Relaxed structures: P-3m1 MgCl2(0001) on C2/c Ta2O5(100)

9 cells of MgCl2(0001) on 4 of Ta2O5(100), with [2-1-10] along [001]; the film is strained by +3.0% and +1.6% in the plane and −1.4% along its normal. The learned potential PET-MAD placed the film on the substrate, for up to three pairs of terminations. DFT then relaxed up to 6 Å on each side of the interface, with the rest of the substrate held and the rest of the film rigid, and the same atoms of each slab alone.

The interface (72 Cl, 36 Mg, 120 O and 48 Ta atoms), relaxed in r2SCAN+rVV10:
276
Lattice="0 11.0218 0 -9.6756 -5.5109 0 0 0 53.76" pbc="T T F"
O -9.538 -0.369 6.686
O -4.7 -0.369 6.686
O -4.986 2.387 6.684
O -0.148 2.388 6.684
O -9.538 5.141 6.686
O -4.7 5.141 6.686
O -4.986 7.898 6.684
O -0.148 7.898 6.684
O -7.406 -3.392 7.498
Ta -8.602 -1.865 7.493
Ta -3.764 -1.865 7.493
O -7.12 -0.635 7.498
O -2.282 -0.635 7.498
Ta -5.921 0.892 7.491
Ta -1.083 0.892 7.491
O -7.406 2.119 7.498
O -2.568 2.119 7.498
Ta -8.602 3.646 7.493
Ta -3.764 3.646 7.493
O -7.12 4.876 7.498
O -2.282 4.876 7.498
Ta -5.921 6.403 7.491
Ta -1.083 6.403 7.491
O -2.568 7.63 7.498
O -9.184 -1.774 9.289
O -4.346 -1.774 9.289
O -5.333 0.986 9.286
O -0.495 0.986 9.286
O -9.184 3.737 9.289
O -4.346 3.737 9.289
O -5.333 6.497 9.286
O -0.495 6.497 9.286
O -6.977 -2.647 10.626
O -7.536 0.108 10.626
O -2.699 0.109 10.626
O -6.977 2.864 10.626
O -2.139 2.864 10.626
O -7.536 5.619 10.626
O -2.699 5.619 10.626
O -2.139 8.375 10.626
Ta -8.48 -1.416 11.021
Ta -3.643 -1.416 11.021
Ta -6.031 1.339 11.02
Ta -1.194 1.339 11.02
Ta -8.48 4.095 11.021
Ta -3.643 4.095 11.021
Ta -6.031 6.85 11.02
Ta -1.194 6.85 11.02
O -9.328 -3.22 11.835
O -5.186 -0.465 11.835
O -9.328 2.291 11.835
O -4.49 2.291 11.835
O -5.186 5.046 11.835
O -0.348 5.046 11.835
O -4.49 7.802 11.835
O -0.348 10.557 11.835
O -7.604 -1.535 12.939
O -2.767 -1.535 12.939
O -6.909 1.221 12.939
O -2.071 1.221 12.939
O -7.604 3.976 12.939
O -2.767 3.976 12.939
O -6.909 6.732 12.939
O -2.071 6.731 12.939
Ta -8.444 -3.323 13.756
Ta -6.069 -0.568 13.756
Ta -1.231 -0.568 13.756
Ta -8.444 2.188 13.756
Ta -3.607 2.188 13.756
Ta -6.069 4.943 13.756
Ta -1.231 4.943 13.756
Ta -3.607 7.699 13.756
O -9.402 -4.852 14.141
O -5.111 -2.096 14.141
O -9.402 0.659 14.141
O -4.565 0.659 14.141
O -5.111 3.414 14.141
O -0.273 3.415 14.141
O -4.565 6.17 14.141
O -0.273 8.925 14.141
O -7.717 -2.963 15.487
O -6.797 -0.207 15.487
O -1.959 -0.207 15.487
O -7.717 2.548 15.487
O -2.879 2.548 15.487
O -6.797 5.304 15.487
O -1.959 5.304 15.487
O -2.879 8.059 15.487
O -9.402 -1.074 16.832
O -4.565 -1.074 16.832
O -5.111 1.682 16.832
O -0.273 1.682 16.832
O -9.402 4.437 16.832
O -4.565 4.437 16.832
O -5.111 7.193 16.832
O -0.273 7.193 16.832
Ta -8.444 -2.603 17.217
Ta -6.069 0.153 17.217
Ta -1.231 0.153 17.217
Ta -8.444 2.908 17.217
Ta -3.607 2.908 17.217
Ta -6.069 5.664 17.217
Ta -1.231 5.664 17.217
Ta -3.607 8.419 17.217
O -6.909 -1.635 18.034
O -7.604 1.12 18.034
O -2.767 1.12 18.034
O -6.909 3.876 18.034
O -2.071 3.876 18.034
O -7.604 6.631 18.034
O -2.767 6.631 18.034
O -2.071 9.387 18.034
O -9.326 -2.702 19.141
O -5.189 0.052 19.139
O -0.35 0.053 19.141
O -9.326 2.811 19.14
O -4.489 2.809 19.14
O -5.188 5.568 19.148
O -0.348 5.563 19.139
O -4.49 8.316 19.144
Ta -8.482 1.015 19.95
Ta -8.483 -4.496 19.955
Ta -6.032 -1.741 19.954
Ta -3.646 1.015 19.952
Ta -6.028 3.773 19.959
Ta -1.194 3.771 19.955
Ta -3.648 6.531 19.972
Ta -1.19 9.284 19.961
O -6.977 -3.274 20.346
O -7.535 -0.516 20.346
O -2.7 -0.515 20.34
O -6.974 2.24 20.341
O -2.14 2.24 20.341
O -7.54 4.994 20.345
O -2.7 4.997 20.339
O -2.138 7.752 20.342
O -9.207 -4.154 21.683
O -5.313 -1.415 21.682
O -9.193 1.376 21.674
O -4.352 1.352 21.684
O -5.322 4.112 21.694
O -0.5 4.127 21.688
O -4.308 6.854 21.729
O -0.511 9.63 21.705
O -7.425 -2.53 23.418
O -7.091 0.233 23.378
O -2.566 2.974 23.407
O -7.11 5.744 23.391
Ta -8.602 -4.055 23.469
Ta -5.926 -1.302 23.466
O -2.27 0.225 23.487
Ta -8.582 1.459 23.46
Ta -3.764 1.458 23.475
O -7.401 2.993 23.468
Ta -5.918 4.221 23.485
Ta -1.077 4.211 23.485
Ta -3.761 6.969 23.54
O -2.578 8.495 23.507
Ta -1.079 9.723 23.506
O -2.275 5.727 23.55
O -9.472 -0.073 24.234
O -5.029 -2.823 24.29
O -4.696 -0.067 24.258
O -4.993 2.687 24.277
O -0.163 2.699 24.282
O -9.502 5.443 24.295
O -4.708 5.448 24.324
O -0.155 8.187 24.259
Cl -6.982 -1.991 27.045
Cl -7.005 1.665 27.043
Cl -6.981 5.336 27.045
Cl -3.685 -0.158 27.146
Cl -3.693 3.496 27.114
Cl -3.69 7.181 27.084
Cl -0.545 1.656 27.195
Cl -0.565 5.332 27.181
Cl -0.562 9.044 27.185
Mg -8.054 -3.843 28.438
Mg -4.815 -1.997 28.401
Mg -8.058 -0.166 28.427
Mg -4.816 1.672 28.416
Mg -8.056 3.508 28.424
Mg -4.811 5.335 28.387
Mg -1.596 3.5 28.539
Mg -1.597 7.182 28.517
Mg -1.59 -0.161 28.563
Cl -5.907 -0.164 29.742
Cl -5.902 3.505 29.735
Cl -5.889 7.179 29.723
Cl -9.081 -2.003 29.811
Cl -9.097 1.672 29.799
Cl -9.072 5.34 29.824
Cl -2.712 5.35 29.827
Cl -2.71 9.004 29.837
Cl -2.701 1.677 29.857
Cl -6.992 -2.008 32.872
Cl -3.766 -0.171 32.872
Cl -6.992 1.666 32.872
Cl -0.541 1.666 32.872
Cl -3.766 3.503 32.872
Cl -6.992 5.34 32.872
Cl -0.541 5.34 32.872
Cl -3.766 7.176 32.872
Cl -0.541 9.013 32.872
Mg -8.067 -3.846 34.207
Mg -4.841 -2.009 34.207
Mg -8.067 -0.172 34.207
Mg -1.616 -0.172 34.207
Mg -4.841 1.665 34.207
Mg -8.067 3.502 34.207
Mg -1.616 3.502 34.207
Mg -4.841 5.339 34.207
Mg -1.616 7.176 34.207
Cl -9.142 -2.009 35.54
Cl -5.917 -0.172 35.54
Cl -9.142 1.665 35.54
Cl -2.692 1.665 35.54
Cl -5.917 3.502 35.54
Cl -9.142 5.339 35.54
Cl -2.692 5.339 35.54
Cl -5.917 7.176 35.54
Cl -2.692 9.013 35.54
Cl -6.992 -2.008 38.637
Cl -3.766 -0.171 38.637
Cl -6.992 1.666 38.637
Cl -0.541 1.666 38.637
Cl -3.766 3.503 38.637
Cl -6.992 5.34 38.637
Cl -0.541 5.34 38.637
Cl -3.766 7.176 38.637
Cl -0.541 9.013 38.637
Mg -8.067 -3.846 39.972
Mg -4.841 -2.009 39.972
Mg -8.067 -0.172 39.972
Mg -1.616 -0.172 39.972
Mg -4.841 1.665 39.972
Mg -8.067 3.502 39.972
Mg -1.616 3.502 39.972
Mg -4.841 5.339 39.972
Mg -1.616 7.176 39.972
Cl -9.142 -2.009 41.305
Cl -5.917 -0.172 41.305
Cl -9.142 1.665 41.305
Cl -2.692 1.665 41.305
Cl -5.917 3.502 41.305
Cl -9.142 5.339 41.305
Cl -2.692 5.339 41.305
Cl -5.917 7.176 41.305
Cl -2.692 9.013 41.305
Cl -7.01 -2.01 44.389
Cl -3.785 -0.173 44.389
Cl -7.01 1.664 44.389
Cl -0.56 1.664 44.389
Cl -3.785 3.501 44.389
Cl -7.01 5.338 44.389
Cl -0.56 5.338 44.389
Cl -3.785 7.175 44.389
Cl -0.56 9.012 44.389
Mg -8.088 -3.848 45.722
Mg -4.862 -2.011 45.722
Mg -8.088 -0.174 45.722
Mg -1.637 -0.174 45.722
Mg -4.862 1.663 45.722
Mg -8.088 3.5 45.722
Mg -1.637 3.5 45.722
Mg -4.862 5.337 45.722
Mg -1.637 7.174 45.722
Cl -9.16 -2.01 47.067
Cl -5.935 -0.173 47.067
Cl -9.16 1.664 47.067
Cl -2.709 1.664 47.067
Cl -5.935 3.501 47.067
Cl -9.16 5.338 47.067
Cl -2.709 5.338 47.067
Cl -5.935 7.175 47.067
Cl -2.709 9.012 47.067

The strained slab of P-3m1 MgCl2(0001) alone (72 Cl and 36 Mg atoms), relaxed in r2SCAN+rVV10:
108
Lattice="0 11.0218 0 -9.6756 -5.5109 0 0 0 33.6" pbc="T T F"
Cl -6.979 -2.011 6.825
Cl -3.753 -0.173 6.825
Cl -6.98 1.663 6.826
Cl -0.528 1.664 6.824
Cl -3.753 3.5 6.826
Cl -6.978 5.337 6.827
Cl -0.528 5.339 6.825
Cl -3.754 7.176 6.826
Cl -0.529 9.011 6.825
Mg -8.055 -3.846 8.171
Mg -4.83 -2.006 8.171
Mg -8.055 -0.173 8.171
Mg -1.603 -0.171 8.17
Mg -4.83 1.665 8.17
Mg -8.054 3.502 8.17
Mg -1.604 3.503 8.17
Mg -4.829 5.34 8.171
Mg -1.605 7.176 8.171
Cl -9.129 -2.012 9.505
Cl -5.904 -0.172 9.505
Cl -9.131 1.663 9.503
Cl -2.68 1.663 9.503
Cl -5.904 3.5 9.505
Cl -9.129 5.336 9.505
Cl -2.678 5.337 9.507
Cl -5.903 7.176 9.504
Cl -2.68 9.012 9.504
Cl -6.996 -2.014 12.581
Cl -3.771 -0.177 12.581
Cl -6.996 1.66 12.581
Cl -0.546 1.66 12.581
Cl -3.771 3.497 12.581
Cl -6.996 5.334 12.581
Cl -0.546 5.334 12.581
Cl -3.771 7.171 12.581
Cl -0.546 9.008 12.581
Mg -8.071 -3.851 13.916
Mg -4.846 -2.014 13.916
Mg -8.071 -0.177 13.916
Mg -1.621 -0.177 13.916
Mg -4.846 1.66 13.916
Mg -8.071 3.497 13.916
Mg -1.621 3.497 13.916
Mg -4.846 5.334 13.916
Mg -1.621 7.17 13.916
Cl -9.146 -2.015 15.249
Cl -5.921 -0.178 15.249
Cl -9.146 1.659 15.249
Cl -2.696 1.659 15.249
Cl -5.921 3.496 15.249
Cl -9.146 5.333 15.249
Cl -2.696 5.333 15.249
Cl -5.921 7.17 15.249
Cl -2.696 9.007 15.249
Cl -6.996 -2.014 18.345
Cl -3.771 -0.177 18.345
Cl -6.996 1.66 18.345
Cl -0.546 1.66 18.345
Cl -3.771 3.497 18.345
Cl -6.996 5.334 18.345
Cl -0.546 5.334 18.345
Cl -3.771 7.171 18.345
Cl -0.546 9.008 18.345
Mg -8.071 -3.851 19.68
Mg -4.846 -2.014 19.68
Mg -8.071 -0.177 19.68
Mg -1.621 -0.177 19.68
Mg -4.846 1.66 19.68
Mg -8.071 3.497 19.68
Mg -1.621 3.497 19.68
Mg -4.846 5.334 19.68
Mg -1.621 7.17 19.68
Cl -9.146 -2.015 21.013
Cl -5.921 -0.178 21.013
Cl -9.146 1.659 21.013
Cl -2.696 1.659 21.013
Cl -5.921 3.496 21.013
Cl -9.146 5.333 21.013
Cl -2.696 5.333 21.013
Cl -5.921 7.17 21.013
Cl -2.696 9.007 21.013
Cl -7.015 -2.016 24.097
Cl -3.79 -0.179 24.097
Cl -7.015 1.658 24.097
Cl -0.564 1.658 24.097
Cl -3.79 3.495 24.097
Cl -7.015 5.332 24.097
Cl -0.564 5.332 24.097
Cl -3.79 7.169 24.097
Cl -0.564 9.006 24.097
Mg -8.092 -3.853 25.43
Mg -4.867 -2.016 25.43
Mg -8.092 -0.179 25.43
Mg -1.642 -0.179 25.43
Mg -4.867 1.658 25.43
Mg -8.092 3.495 25.43
Mg -1.642 3.495 25.43
Mg -4.867 5.332 25.43
Mg -1.642 7.168 25.43
Cl -9.164 -2.015 26.776
Cl -5.939 -0.179 26.776
Cl -9.164 1.658 26.776
Cl -2.714 1.658 26.776
Cl -5.939 3.495 26.776
Cl -9.164 5.332 26.776
Cl -2.714 5.332 26.776
Cl -5.939 7.169 26.776
Cl -2.714 9.006 26.776
